Relaxed point defects in Nb9VO25 (I-4)

Each is one defect in a periodic cell, named by the atoms that it adds and removes. Nearby atoms may have rearranged, and its site needn't be the most stable one. Unless it was free, the lattice is the bulk crystal's, which may come from another functional.

Bi in place of one V atom (BiNb27O75V2), loosely relaxed in r2SCAN:
105
Lattice="0 0 -11.4544 7.895 -7.895 -5.7272 -7.895 -7.895 -5.7272" pbc="T T T"
O 0.776 -13.929 -19.088
O -2.729 -12.355 -19.089
Nb 1.64 -12.328 -19.077
O -0.143 -11.313 -19.125
Nb -1.822 -10.622 -19.147
O 0.091 -15.664 -17.178
O 1.779 -11.8 -17.173
O 4.453 -10.631 -17.173
O -2.288 -10.347 -17.206
Nb -4.411 -9.5 -17.21
O 0.78 -9.079 -17.248
O -6.048 -8.671 -17.212
O 3.387 -8.06 -17.158
Nb 7.879 -7.902 -17.173
Nb 2.703 -9.742 -17.136
O 0.801 -13.938 -15.25
O -2.757 -12.36 -15.284
O -0.153 -11.324 -15.297
Nb -1.826 -10.645 -15.318
O -3.914 -9.657 -15.294
O -7.816 -7.817 -15.273
O 3.906 -6.134 -15.296
Nb 1.678 -12.343 -15.243
O 2.414 -10.165 -15.238
O -1.189 -8.691 -15.169
O 1.163 -7.089 -15.163
O -2.416 -5.61 -15.234
V -0.01 -7.898 -14.226
O 0.086 -15.669 -13.36
O 4.456 -10.665 -13.384
O -2.364 -10.471 -13.4
Nb -4.458 -9.579 -13.398
O -6.081 -8.72 -13.397
O 3.462 -8.049 -13.367
O -3.485 -7.739 -13.367
O 6.048 -7.129 -13.408
Nb 4.443 -6.205 -13.4
O 2.37 -5.321 -13.401
O -4.459 -5.119 -13.386
O 1.774 -11.8 -13.342
Nb 2.776 -9.721 -13.316
Nb 7.873 -7.903 -13.349
Nb -2.801 -6.062 -13.313
O -1.778 -3.987 -13.343
O 0.768 -9.044 -13.196
O -0.788 -6.764 -13.174
O 1.64 -7.05 -11.55
O -0.155 -11.283 -11.47
Nb -1.881 -10.739 -11.508
O -3.99 -9.718 -11.479
O -1.67 -8.736 -11.515
O 3.984 -6.082 -11.479
Nb 1.881 -5.046 -11.506
O 0.157 -4.482 -11.468
O -0.757 -1.854 -11.47
O 0.743 -13.91 -11.429
O -2.827 -12.407 -11.438
Nb 1.675 -12.337 -11.433
O 2.54 -10.226 -11.446
O -2.539 -5.55 -11.443
Nb -1.691 -3.455 -11.435
O 2.852 -3.405 -11.442
Bi -0.021 -7.868 -10.865
O 4.446 -10.699 -9.551
O -2.344 -10.432 -9.563
Nb -4.451 -9.579 -9.576
O 0.804 -9.233 -9.616
O -6.076 -8.721 -9.553
O 6.051 -7.123 -9.555
O -0.828 -6.513 -9.603
Nb 4.441 -6.223 -9.577
O 2.332 -5.376 -9.566
O -4.438 -5.055 -9.559
O 1.794 -11.828 -9.536
Nb 2.693 -9.695 -9.497
O 3.451 -8.048 -9.525
O -3.48 -7.733 -9.525
Nb -2.746 -6.078 -9.493
O -1.783 -3.924 -9.534
O -3.91 -9.67 -7.654
O -1.204 -8.676 -7.685
O 1.184 -7.099 -7.686
O 3.904 -6.125 -7.653
Nb 1.815 -5.154 -7.69
O 0.144 -4.439 -7.659
O 2.497 -10.213 -7.619
O -2.497 -5.555 -7.616
Nb -1.665 -3.464 -7.615
O 2.758 -3.458 -7.644
O -0.8 -1.83 -7.576
V -0.008 -7.888 -6.744
O 6.022 -7.173 -5.753
O -0.794 -6.698 -5.791
Nb 4.399 -6.293 -5.757
O 2.282 -5.449 -5.752
O -3.405 -7.73 -5.712
Nb -2.722 -6.046 -5.679
O -4.451 -5.152 -5.719
O -1.787 -3.982 -5.711
Nb 1.814 -5.146 -3.863
O 0.151 -4.441 -3.834
O 2.769 -3.451 -3.835
Nb -1.71 -3.45 -3.786
O -0.802 -1.828 -3.794
Nb -0.014 -0.017 -3.806

Bi in place of one V atom (BiNb27O75V2, charge +2, atomic moments summing to 1.7 μB), loosely relaxed in r2SCAN:
105
Lattice="0 0 -11.4544 7.895 -7.895 -5.7272 -7.895 -7.895 -5.7272" pbc="T T T"
O 0.001 -15.719 -20.96
O -0.139 -11.319 -19.247
Nb -1.852 -10.678 -19.164
O 0.797 -13.946 -19.127
Nb 1.626 -12.327 -19.086
O -2.687 -12.419 -19.026
O 1.72 -11.845 -17.19
O 4.414 -10.748 -17.232
O -2.337 -10.38 -17.212
Nb 2.768 -9.744 -17.164
Nb -4.462 -9.607 -17.237
O -6.098 -8.741 -17.221
O 0.086 -15.665 -17.129
O 0.821 -9.136 -17.14
O 3.474 -8.088 -17.124
O 0.582 -13.9 -15.262
O -2.672 -12.504 -15.317
Nb 1.415 -12.303 -15.269
O -0.212 -11.257 -15.285
Nb -1.953 -10.656 -15.332
O 2.451 -10.228 -15.265
O -3.922 -9.68 -15.296
O 3.955 -6.138 -15.278
O -2.504 -5.567 -15.28
O -1.144 -8.778 -15.162
O 1.229 -7.147 -15.152
V 0.016 -7.914 -14.243
O 1.729 -11.811 -13.359
O -2.433 -10.5 -13.417
Nb 2.882 -9.808 -13.413
Nb -4.473 -9.57 -13.396
O -6.091 -8.724 -13.417
O 3.475 -8.097 -13.41
O -3.511 -7.737 -13.374
O -0.849 -6.708 -13.434
O 2.446 -5.328 -13.386
O -4.454 -5.063 -13.418
O -1.732 -4.01 -13.376
O 0.064 -15.629 -13.338
O 4.506 -10.743 -13.332
O 6.049 -7.203 -13.334
Nb 4.463 -6.268 -13.35
Nb -2.808 -6.067 -13.35
O 0.849 -9.075 -13.144
O 1.157 -6.908 -11.608
Nb 1.669 -12.35 -11.459
Nb -1.913 -10.62 -11.526
O -3.974 -9.691 -11.482
O -1.431 -8.757 -11.504
O 3.915 -6.202 -11.466
Nb 1.803 -5.178 -11.498
O 0.192 -4.287 -11.457
Nb -1.657 -3.447 -11.476
O -0.889 -1.777 -11.484
O 0.749 -13.906 -11.37
O -2.802 -12.394 -11.449
O -0.131 -11.19 -11.399
O 2.568 -10.194 -11.435
O -2.504 -5.581 -11.449
O 2.884 -3.466 -11.436
Nb 0.015 -0.022 -11.337
Bi 0.578 -8.794 -10.962
O -0.615 -6.098 -9.751
O 1.866 -11.7 -9.562
O -2.377 -10.439 -9.556
Nb -4.453 -9.497 -9.573
O 3.211 -8.104 -9.586
O -3.355 -7.72 -9.562
O 5.938 -7.42 -9.562
Nb 4.433 -6.334 -9.586
O 2.339 -5.44 -9.562
O -1.851 -3.929 -9.554
O 4.828 -10.476 -9.505
Nb 3.129 -9.932 -9.478
O -5.989 -8.52 -9.533
Nb -2.998 -5.936 -9.548
O -4.633 -5.164 -9.534
O -0.49 -7.237 -9.288
O 2.474 -10.17 -7.653
O -3.911 -9.674 -7.678
O 3.911 -6.195 -7.678
O -2.453 -5.619 -7.673
Nb 1.896 -5.188 -7.678
O 0.17 -4.543 -7.698
O -1.119 -8.775 -7.579
O 1.201 -7.152 -7.572
Nb -1.557 -3.514 -7.63
O 2.74 -3.469 -7.632
O -0.732 -1.88 -7.587
Nb -0.006 -0.011 -7.506
V 0.023 -7.942 -6.603
O 6.08 -7.125 -5.796
Nb 4.479 -6.261 -5.78
O -4.454 -5.103 -5.766
O -3.475 -7.74 -5.717
O -0.828 -6.745 -5.709
Nb -2.751 -6.094 -5.72
O 2.364 -5.476 -5.749
O -1.715 -4.001 -5.72
O 2.659 -3.375 -3.864
Nb 2.024 -5.188 -3.844
O 0.222 -4.698 -3.821
Nb -1.351 -3.635 -3.812
O -0.446 -2.009 -3.782
Nb -0.048 -0.084 -3.693

Bi in place of one V atom (BiNb27O75V2, charge +4), loosely relaxed in r2SCAN:
105
Lattice="0 0 -11.4544 7.895 -7.895 -5.7272 -7.895 -7.895 -5.7272" pbc="T T T"
O 0.9 -13.987 -19.148
Nb 1.513 -12.257 -19.091
O -0.262 -11.45 -19.073
Nb -2.013 -10.848 -19.089
O -2.865 -12.447 -18.941
O 4.486 -10.61 -17.286
O 0.775 -9.012 -17.345
O 1.708 -11.736 -17.204
O -2.266 -10.258 -17.209
Nb 2.701 -9.768 -17.168
Nb -4.357 -9.418 -17.178
O -6.008 -8.63 -17.229
O 3.374 -8.074 -17.132
O 0.841 -13.953 -15.258
O -2.754 -12.349 -15.27
Nb 1.609 -12.292 -15.266
O -0.15 -11.315 -15.284
Nb -1.864 -10.685 -15.284
O 2.466 -10.184 -15.269
O -3.893 -9.678 -15.253
O -1.195 -8.69 -15.299
O 7.81 -7.93 -15.334
O 3.965 -6.126 -15.289
O 1.141 -7.067 -15.217
O -2.318 -5.637 -15.215
V -0.007 -7.988 -14.34
Nb -7.804 -7.899 -13.506
O 0.758 -9.16 -13.411
O -3.552 -7.645 -13.394
O 6.078 -7.135 -13.449
Nb 4.427 -6.428 -13.399
Nb -2.913 -5.938 -13.363
O 2.392 -5.361 -13.394
O 1.859 -11.857 -13.344
O 4.472 -10.61 -13.253
O -2.232 -10.278 -13.33
Nb 2.779 -9.809 -13.305
Nb -4.363 -9.505 -13.35
O -6.052 -8.758 -13.348
O 3.361 -8.064 -13.34
O -4.463 -4.959 -13.32
O -1.719 -4.04 -13.314
O -0.896 -6.931 -13.174
O -2.758 -12.455 -11.523
O -0.169 -11.379 -11.49
Nb -1.913 -10.83 -11.458
O 7.754 -7.795 -11.523
Nb 2.088 -5.049 -11.496
O -0.616 -1.947 -11.49
O 0.785 -13.97 -11.436
Nb 1.607 -12.335 -11.424
O 2.377 -10.167 -11.398
O -3.746 -9.55 -11.434
O 3.937 -6.134 -11.447
O -2.366 -5.734 -11.396
O 0.183 -4.713 -11.403
Nb -1.661 -3.425 -11.411
O 2.796 -3.327 -11.44
O 1.542 -7.077 -11.348
Bi -0.408 -6.833 -11.122
O -0.929 -8.909 -10.596
O -4.474 -4.951 -9.782
O -6.061 -8.723 -9.665
Nb -7.826 -7.88 -9.702
Nb -4.418 -9.574 -9.57
O 1.724 -11.739 -9.529
O 4.555 -10.721 -9.504
O -2.458 -10.622 -9.534
Nb 2.968 -9.849 -9.53
O 3.439 -8.081 -9.518
O 6.07 -7.125 -9.545
Nb 4.463 -6.311 -9.531
O 2.411 -5.275 -9.514
O -1.839 -3.869 -9.511
O -0.155 -9.202 -9.45
O -3.553 -7.691 -9.387
Nb -2.932 -5.99 -9.358
O -0.978 -6.445 -9.236
O -0.933 -8.898 -8.212
O 2.378 -10.15 -7.685
O 7.826 -7.868 -7.702
O 1.323 -7.067 -7.697
Nb 1.915 -5.042 -7.662
O -3.872 -9.657 -7.634
O 3.949 -6.149 -7.638
O 0.198 -4.402 -7.636
Nb -1.584 -3.43 -7.593
O -0.773 -1.816 -7.58
O -2.714 -5.407 -7.547
O 2.9 -3.411 -7.475
V 0.072 -7.884 -6.957
O -0.913 -6.814 -6.104
Nb -7.849 -7.924 -5.875
O 6.033 -7.254 -5.763
Nb 4.436 -6.402 -5.763
O -3.451 -7.662 -5.659
O 2.342 -5.47 -5.745
O -1.718 -3.982 -5.668
Nb -2.778 -5.964 -5.638
O -4.464 -5.071 -5.535
Nb 1.931 -5.198 -3.865
O 2.765 -3.426 -3.874
O 0.235 -4.477 -3.796
Nb -1.441 -3.5 -3.76
O -0.731 -1.839 -3.801

Bi in place of one V atom (BiNb27O75V2, charge -2), loosely relaxed in r2SCAN:
105
Lattice="0 0 -11.4544 7.895 -7.895 -5.7272 -7.895 -7.895 -5.7272" pbc="T T T"
O -2.731 -12.333 -19.195
O 0.797 -13.947 -19.106
Nb 1.675 -12.312 -19.059
O -0.147 -11.348 -19.09
Nb -1.818 -10.633 -19.147
O 1.741 -11.798 -17.155
O -2.298 -10.359 -17.228
Nb -4.427 -9.551 -17.227
O 0.809 -9.051 -17.245
O -6.034 -8.631 -17.209
O 3.432 -8.065 -17.199
O 4.472 -10.665 -17.138
Nb 2.767 -9.742 -17.138
O -2.744 -12.365 -15.349
Nb -1.847 -10.637 -15.308
O -3.909 -9.642 -15.316
O 3.9 -6.141 -15.327
O 0.783 -13.953 -15.214
Nb 1.659 -12.317 -15.23
O -0.163 -11.308 -15.244
O 2.43 -10.168 -15.23
O -1.189 -8.696 -15.181
O 1.175 -7.079 -15.193
O -2.439 -5.606 -15.218
V 0.002 -7.893 -14.252
O 2.41 -5.255 -13.456
O -2.449 -10.557 -13.445
O 4.468 -10.6 -13.353
Nb -4.443 -9.589 -13.407
O -6.045 -8.641 -13.424
O 3.481 -8.027 -13.396
Nb -7.867 -7.881 -13.369
O -3.471 -7.735 -13.397
O 6.085 -7.08 -13.449
Nb 4.463 -6.209 -13.431
O 1.796 -11.806 -13.32
Nb 2.773 -9.694 -13.315
O 0.809 -9.037 -13.259
O -0.773 -6.717 -13.268
Nb -2.76 -6.075 -13.303
O -4.451 -5.131 -13.306
O -1.776 -4.002 -13.313
O -1.585 -8.862 -11.764
O 1.73 -6.997 -11.601
Nb 0.013 -15.757 -11.452
O -2.886 -12.368 -11.474
Nb -1.842 -10.662 -11.509
O -4.036 -9.704 -11.501
O 7.837 -7.916 -11.457
O 4.083 -6.038 -11.518
Nb 1.883 -5.158 -11.545
O 2.842 -3.401 -11.467
O -0.721 -1.898 -11.477
O 0.765 -13.946 -11.425
Nb 1.683 -12.313 -11.414
O -0.147 -11.353 -11.446
O 2.546 -10.241 -11.437
O -2.48 -5.625 -11.401
O 0.136 -4.591 -11.411
Nb -1.629 -3.473 -11.408
Bi -0.08 -7.735 -10.707
O -2.324 -10.37 -9.589
Nb -4.438 -9.551 -9.589
O 3.448 -8.031 -9.572
O -3.478 -7.73 -9.574
Nb 4.443 -6.224 -9.593
O 2.352 -5.353 -9.578
O -4.482 -4.998 -9.552
O -0.093 -0.16 -9.552
O 1.792 -11.84 -9.503
O 4.435 -10.712 -9.503
Nb 2.652 -9.673 -9.499
O 0.835 -9.283 -9.543
O -6.065 -8.67 -9.539
O 6.061 -7.102 -9.517
O -1.808 -3.893 -9.497
Nb -2.755 -6.046 -9.449
O -0.967 -6.436 -9.208
O -3.904 -9.67 -7.68
O -1.169 -8.706 -7.681
O 1.225 -7.121 -7.701
O 3.903 -6.103 -7.681
Nb 1.805 -5.162 -7.709
O 2.678 -3.416 -7.682
O 2.532 -10.245 -7.591
O 0.126 -4.468 -7.63
Nb -1.663 -3.442 -7.579
O -2.689 -5.452 -7.537
O -0.762 -1.849 -7.539
V 0.014 -7.889 -6.755
O -3.396 -7.736 -5.754
O 6.055 -7.113 -5.759
O -0.796 -6.691 -5.825
Nb 4.425 -6.23 -5.777
O 2.28 -5.439 -5.782
Nb -2.725 -6.059 -5.677
O -1.787 -3.976 -5.681
O -4.494 -5.175 -5.597
Nb 1.817 -5.132 -3.882
O 2.755 -3.415 -3.897
O 0.151 -4.446 -3.814
Nb -1.729 -3.439 -3.765
O -0.805 -1.842 -3.813
Nb -0.001 -0.003 -3.811
O -0.061 -0.101 -1.901

Bi in place of one V atom (BiNb27O75V2, charge -1, atomic moments summing to 0.9 μB), loosely relaxed in r2SCAN:
105
Lattice="0 0 -11.4544 7.895 -7.895 -5.7272 -7.895 -7.895 -5.7272" pbc="T T T"
O 0.079 -15.649 -20.984
O -2.713 -12.357 -19.14
Nb 1.655 -12.333 -19.064
O -0.138 -11.316 -19.111
O 0.777 -13.93 -19.036
O 0.783 -9.074 -17.255
O 0.073 -15.706 -17.159
O 1.773 -11.794 -17.163
O -2.292 -10.359 -17.229
Nb -4.426 -9.539 -17.23
O -6.053 -8.671 -17.209
O 3.399 -8.056 -17.184
O 4.468 -10.63 -17.148
Nb 2.7 -9.724 -17.141
O 0.805 -13.942 -15.26
O -2.749 -12.364 -15.31
O -0.154 -11.321 -15.288
Nb -1.828 -10.64 -15.333
O -3.911 -9.657 -15.318
O 3.909 -6.138 -15.32
Nb 1.685 -12.336 -15.241
O 2.434 -10.166 -15.238
O -1.197 -8.696 -15.194
O 1.176 -7.086 -15.195
O -2.428 -5.61 -15.239
V -0.01 -7.893 -14.258
O 4.456 -10.639 -13.356
O -2.396 -10.496 -13.433
Nb -4.461 -9.581 -13.42
O -6.083 -8.706 -13.434
O 3.461 -8.04 -13.387
O -3.487 -7.744 -13.394
O 6.051 -7.136 -13.424
Nb 4.448 -6.205 -13.422
O 2.394 -5.297 -13.434
O -4.452 -5.135 -13.36
O 0.083 -15.669 -13.335
O 1.779 -11.793 -13.337
Nb 2.758 -9.706 -13.315
O 0.775 -9.049 -13.254
Nb 7.876 -7.908 -13.294
O -0.792 -6.739 -13.253
Nb -2.784 -6.077 -13.322
O -1.777 -3.988 -13.338
O -1.685 -8.762 -11.597
O 1.663 -7.015 -11.603
O 0.729 -13.903 -11.454
O -2.823 -12.393 -11.463
O -0.145 -11.25 -11.462
Nb -1.87 -10.676 -11.532
O -4.04 -9.727 -11.504
O 4.033 -6.067 -11.503
Nb 1.859 -5.103 -11.532
O 0.145 -4.501 -11.459
O 2.853 -3.417 -11.466
Nb 1.65 -12.332 -11.429
O 2.521 -10.203 -11.436
O -2.519 -5.565 -11.439
Nb -1.7 -3.467 -11.428
O -0.748 -1.861 -11.438
Nb -0.021 -0.026 -11.384
Bi -0.007 -7.894 -10.739
O -2.34 -10.416 -9.582
Nb -4.454 -9.577 -9.592
O 3.456 -8.049 -9.552
O -3.482 -7.739 -9.559
Nb 4.439 -6.221 -9.597
O 2.336 -5.377 -9.584
O -4.443 -5.037 -9.552
O 1.794 -11.86 -9.523
O 4.447 -10.739 -9.545
Nb 2.708 -9.707 -9.49
O 0.846 -9.304 -9.464
O -6.084 -8.726 -9.54
Nb 7.881 -7.901 -9.468
O 6.055 -7.12 -9.548
O -0.867 -6.478 -9.474
Nb -2.738 -6.081 -9.493
O -1.798 -3.922 -9.523
Nb -1.816 -10.625 -7.709
O -3.91 -9.674 -7.675
O -1.213 -8.675 -7.689
O 1.186 -7.101 -7.694
O 3.902 -6.119 -7.676
Nb 1.811 -5.155 -7.71
O 0.138 -4.444 -7.654
O 2.734 -3.451 -7.685
O 2.56 -10.249 -7.595
O -2.557 -5.523 -7.597
Nb -1.68 -3.465 -7.613
O -0.788 -1.836 -7.612
V -0.014 -7.884 -6.753
O 6.026 -7.174 -5.768
O -0.803 -6.697 -5.808
Nb 4.418 -6.256 -5.781
O 2.29 -5.441 -5.776
O -3.417 -7.733 -5.738
Nb -2.753 -6.049 -5.687
O -4.47 -5.146 -5.691
O -1.774 -3.975 -5.708
Nb 1.821 -5.152 -3.88
O 2.776 -3.451 -3.866
O 0.159 -4.44 -3.834
Nb -1.7 -3.456 -3.785
O -0.814 -1.823 -3.77

Bi in place of one V atom (BiNb27O75V2, charge +1, atomic moments summing to 0.9 μB), loosely relaxed in r2SCAN:
105
Lattice="0 0 -11.4544 7.895 -7.895 -5.7272 -7.895 -7.895 -5.7272" pbc="T T T"
O 0.855 -13.967 -19.164
O -0.155 -11.374 -19.21
Nb -1.854 -10.697 -19.167
O -2.758 -12.391 -19.068
Nb 1.658 -12.33 -19.081
O 4.406 -10.736 -17.28
O 1.758 -11.841 -17.188
O -2.298 -10.376 -17.218
Nb 2.752 -9.749 -17.16
Nb -4.437 -9.622 -17.226
O 0.821 -9.107 -17.195
O -6.088 -8.755 -17.193
O 0.097 -15.616 -17.127
O 3.478 -8.1 -17.147
Nb -7.862 -7.919 -17.07
O 0.813 -13.977 -15.253
O -2.684 -12.485 -15.342
Nb 1.618 -12.361 -15.257
O -0.155 -11.378 -15.305
Nb -1.836 -10.677 -15.343
O -3.891 -9.684 -15.305
O 3.948 -6.177 -15.284
O -2.489 -5.608 -15.269
O 2.455 -10.204 -15.249
O 7.826 -7.873 -15.234
O -1.098 -8.809 -15.148
O 1.23 -7.176 -15.137
V 0.042 -7.921 -14.208
O -2.408 -10.547 -13.441
Nb 2.825 -9.782 -13.369
Nb -4.458 -9.619 -13.421
O -6.093 -8.767 -13.443
O 3.492 -8.1 -13.391
O -3.513 -7.745 -13.357
O -0.833 -6.693 -13.426
Nb 4.46 -6.278 -13.352
O 2.402 -5.377 -13.377
O -4.424 -5.061 -13.403
O -1.726 -4.021 -13.373
O 0.068 -15.589 -13.338
O 1.746 -11.813 -13.341
O 6.082 -7.13 -13.313
Nb -2.784 -6.088 -13.334
O 4.46 -10.729 -13.249
Nb -7.864 -7.901 -13.232
O 0.858 -9.043 -13.079
O -1.44 -8.789 -11.591
O -0.903 -1.75 -11.57
Nb -1.907 -10.664 -11.545
O -3.971 -9.714 -11.495
O 1.114 -6.906 -11.513
O 3.904 -6.2 -11.474
Nb 1.784 -5.179 -11.495
O 0.201 -4.244 -11.467
O 2.894 -3.473 -11.455
Nb -1.661 -3.423 -11.476
O -2.855 -12.391 -11.431
Nb 1.671 -12.344 -11.44
O -0.144 -11.237 -11.385
O 2.519 -10.189 -11.4
O -2.45 -5.566 -11.441
O 0.775 -13.92 -11.335
Bi 0.463 -8.711 -10.783
O -2.338 -10.399 -9.571
Nb -4.42 -9.473 -9.585
O 3.259 -8.097 -9.579
O -3.604 -7.666 -9.579
O 5.967 -7.351 -9.566
O -0.969 -7.235 -9.575
Nb 4.43 -6.298 -9.589
O -0.593 -5.971 -9.593
O 2.361 -5.399 -9.565
O 1.852 -11.715 -9.544
O 4.755 -10.574 -9.499
Nb 3.098 -9.919 -9.481
O -6.09 -8.749 -9.535
Nb -2.793 -5.994 -9.538
O -4.442 -5.055 -9.539
O -1.847 -3.778 -9.539
O 2.435 -10.165 -7.657
O -3.904 -9.681 -7.682
O 1.138 -7.142 -7.709
O 3.905 -6.192 -7.681
O -2.448 -5.581 -7.651
Nb 1.842 -5.208 -7.69
O -1.117 -8.78 -7.648
O 0.172 -4.45 -7.64
Nb -1.608 -3.466 -7.608
O 2.763 -3.494 -7.634
O -0.792 -1.828 -7.496
V 0.011 -7.936 -6.681
O 6.093 -7.093 -5.804
O -0.826 -6.758 -5.757
Nb 4.469 -6.278 -5.79
O 2.322 -5.528 -5.772
O -3.471 -7.738 -5.741
Nb -2.748 -6.088 -5.707
O -4.451 -5.102 -5.739
O -1.729 -4.015 -5.698
Nb 2.046 -5.172 -3.854
O 2.767 -3.453 -3.871
O 0.243 -4.662 -3.833
Nb -1.361 -3.638 -3.801
O -0.571 -1.967 -3.776
Nb -0.044 -0.066 -3.694

Bi in place of one V atom (BiNb27O75V2, charge +3, atomic moments summing to 2.5 μB), loosely relaxed in r2SCAN:
105
Lattice="0 0 -11.4544 7.895 -7.895 -5.7272 -7.895 -7.895 -5.7272" pbc="T T T"
O 0.022 -15.765 -20.953
O -0.132 -11.304 -19.237
Nb -1.833 -10.659 -19.164
O 0.778 -13.945 -19.146
O -2.688 -12.393 -19.122
Nb 1.627 -12.339 -19.103
O 1.714 -11.855 -17.193
O 4.421 -10.75 -17.23
O -2.325 -10.405 -17.219
Nb 2.739 -9.823 -17.162
Nb -4.451 -9.619 -17.244
O -6.08 -8.738 -17.236
O 0.088 -15.66 -17.116
O 0.823 -9.149 -17.139
O 3.432 -8.132 -17.107
Nb -7.852 -7.927 -17.051
O 0.504 -13.877 -15.254
O -2.657 -12.486 -15.253
Nb 1.386 -12.313 -15.258
O -0.2 -11.208 -15.281
Nb -1.945 -10.63 -15.328
O 2.464 -10.263 -15.258
O -3.913 -9.692 -15.297
O 3.952 -6.14 -15.292
O -2.506 -5.564 -15.277
O -1.162 -8.745 -15.204
O 1.225 -7.124 -15.17
V 0.013 -7.894 -14.284
O 1.714 -11.817 -13.354
O -2.379 -10.406 -13.383
Nb 2.886 -9.802 -13.413
Nb -4.473 -9.56 -13.396
O -6.087 -8.717 -13.39
O 3.471 -8.089 -13.427
O -3.505 -7.736 -13.362
O -0.847 -6.715 -13.421
Nb 4.466 -6.257 -13.361
O 2.448 -5.339 -13.384
O -4.462 -5.075 -13.427
O -1.743 -4.008 -13.378
O 0.062 -15.617 -13.329
O 4.499 -10.733 -13.304
O 6.052 -7.189 -13.345
Nb -2.803 -6.064 -13.349
O 0.807 -9.07 -13.164
O -1.526 -8.675 -11.552
O 1.215 -6.948 -11.569
O -2.788 -12.476 -11.463
Nb 1.664 -12.353 -11.459
Nb -1.999 -10.814 -11.51
O -3.985 -9.732 -11.472
O 3.957 -6.168 -11.469
Nb 1.809 -5.2 -11.498
O 0.185 -4.334 -11.454
Nb -1.644 -3.451 -11.477
O -0.864 -1.792 -11.495
O -0.166 -11.17 -11.433
O 2.526 -10.165 -11.436
O -2.512 -5.569 -11.446
O 2.876 -3.467 -11.448
O 0.72 -13.898 -11.347
Bi 0.578 -8.842 -10.989
O -0.607 -6.101 -9.719
O 1.845 -11.682 -9.572
O -2.286 -10.327 -9.602
Nb -4.436 -9.429 -9.574
O 3.186 -8.101 -9.588
O -3.29 -7.714 -9.592
O 5.92 -7.429 -9.555
Nb 4.438 -6.314 -9.583
O 2.359 -5.432 -9.56
O 4.84 -10.453 -9.543
Nb 3.13 -9.925 -9.482
O -5.972 -8.466 -9.529
Nb -3.01 -5.904 -9.544
O -4.683 -5.226 -9.528
O -1.872 -3.928 -9.549
O -0.445 -7.256 -9.313
O 2.495 -10.197 -7.655
O -3.889 -9.672 -7.69
O 3.912 -6.225 -7.663
O -2.468 -5.606 -7.668
Nb 1.902 -5.179 -7.678
O 0.18 -4.521 -7.715
O -1.113 -8.755 -7.569
Nb -1.554 -3.515 -7.622
O 2.781 -3.472 -7.64
O -0.745 -1.875 -7.567
O 1.213 -7.132 -7.536
Nb -0.01 -0.011 -7.488
V 0.029 -7.932 -6.586
O 6.064 -7.173 -5.769
Nb 4.42 -6.426 -5.773
O -4.468 -5.108 -5.756
O -3.467 -7.747 -5.719
O -0.83 -6.731 -5.708
Nb -2.752 -6.099 -5.717
O 2.378 -5.447 -5.748
O -1.707 -4.009 -5.719
Nb 2.045 -5.127 -3.845
O 0.232 -4.681 -3.815
Nb -1.352 -3.634 -3.811
O 2.683 -3.342 -3.844
O -0.435 -2.006 -3.76
Nb -0.065 -0.088 -3.677

Sn in place of one Nb atom (Nb26O75SnV3, charge -1), loosely relaxed in r2SCAN:
105
Lattice="0 0 -11.4544 7.895 -7.895 -5.7272 -7.895 -7.895 -5.7272" pbc="T T T"
Nb 0 -15.788 -19.108
O 0.809 -13.94 -19.051
O -2.788 -12.33 -19.068
Nb 1.682 -12.333 -19.076
O -0.156 -11.347 -19.125
Nb -1.819 -10.632 -19.128
O 0.001 -15.786 -17.182
O 1.775 -11.8 -17.177
O 4.428 -10.682 -17.202
O -2.301 -10.379 -17.191
Nb -4.449 -9.569 -17.195
O 0.8 -9.089 -17.203
O -6.035 -8.707 -17.199
O 3.441 -8.043 -17.152
Nb 2.75 -9.715 -17.144
O 0.811 -13.943 -15.281
O -2.787 -12.333 -15.253
Nb 1.685 -12.334 -15.262
O -0.155 -11.348 -15.294
Nb -1.82 -10.637 -15.31
O 2.479 -10.198 -15.26
O -3.917 -9.673 -15.276
O 3.914 -6.113 -15.273
O -2.477 -5.59 -15.265
O -1.192 -8.698 -15.248
O -7.89 -7.89 -15.236
O 1.192 -7.092 -15.247
V 0 -7.895 -14.315
O 1.782 -11.809 -13.362
O 4.439 -10.681 -13.381
O -2.305 -10.373 -13.375
Nb -4.44 -9.579 -13.374
O 0.804 -9.089 -13.384
O -3.45 -7.74 -13.352
O 6.048 -7.082 -13.352
O -0.802 -6.7 -13.387
Nb 4.44 -6.208 -13.373
O 2.303 -5.416 -13.375
O -4.439 -5.108 -13.384
O -1.78 -3.977 -13.365
Nb 2.743 -9.714 -13.325
O -6.048 -8.705 -13.349
O 3.452 -8.048 -13.342
Nb -2.743 -6.074 -13.332
Sn 0 -15.788 -11.453
O -0.15 -11.336 -11.484
Nb -1.821 -10.644 -11.492
O -3.906 -9.667 -11.459
O 3.905 -6.12 -11.457
Nb 1.821 -5.144 -11.492
O 0.149 -4.453 -11.478
O 0.814 -13.928 -11.444
O -2.79 -12.321 -11.432
Nb 1.676 -12.343 -11.442
O 2.486 -10.194 -11.444
O -1.193 -8.694 -11.43
O 1.193 -7.095 -11.429
O -2.485 -5.593 -11.449
O 2.787 -3.466 -11.437
Nb -1.674 -3.444 -11.446
O -0.815 -1.858 -11.441
V 0 -7.895 -10.499
O 4.438 -10.681 -9.565
O -2.304 -10.373 -9.555
Nb -4.44 -9.576 -9.56
O 0.803 -9.092 -9.568
O -6.049 -8.705 -9.581
O 6.048 -7.083 -9.583
O -0.802 -6.697 -9.57
Nb 4.439 -6.211 -9.559
O 2.304 -5.417 -9.554
O -4.437 -5.108 -9.568
O 1.781 -11.809 -9.538
Nb 2.739 -9.713 -9.508
O 3.452 -8.048 -9.51
O -3.452 -7.74 -9.52
Nb -2.739 -6.075 -9.513
O -1.781 -3.979 -9.542
O 7.891 -7.897 -7.673
Nb 1.819 -5.154 -7.674
O 0.155 -4.442 -7.667
O 2.479 -10.197 -7.628
O -3.914 -9.674 -7.645
O -1.195 -8.697 -7.612
O 1.195 -7.093 -7.611
O 3.915 -6.113 -7.642
O -2.477 -5.59 -7.632
Nb -1.682 -3.454 -7.626
O 2.787 -3.457 -7.618
O -0.81 -1.845 -7.605
V 0.001 -7.895 -6.678
O -0.798 -6.699 -5.751
O -3.438 -7.746 -5.708
O 6.036 -7.079 -5.74
Nb 4.449 -6.219 -5.738
Nb -2.749 -6.073 -5.695
O 2.3 -5.411 -5.736
O -4.427 -5.108 -5.748
O -1.774 -3.988 -5.727
Nb 1.819 -5.152 -3.856
O 0.154 -4.443 -3.836
Nb -1.684 -3.454 -3.812
O 2.785 -3.455 -3.803
O -0.808 -1.846 -3.837
Nb 0 0.001 -3.8
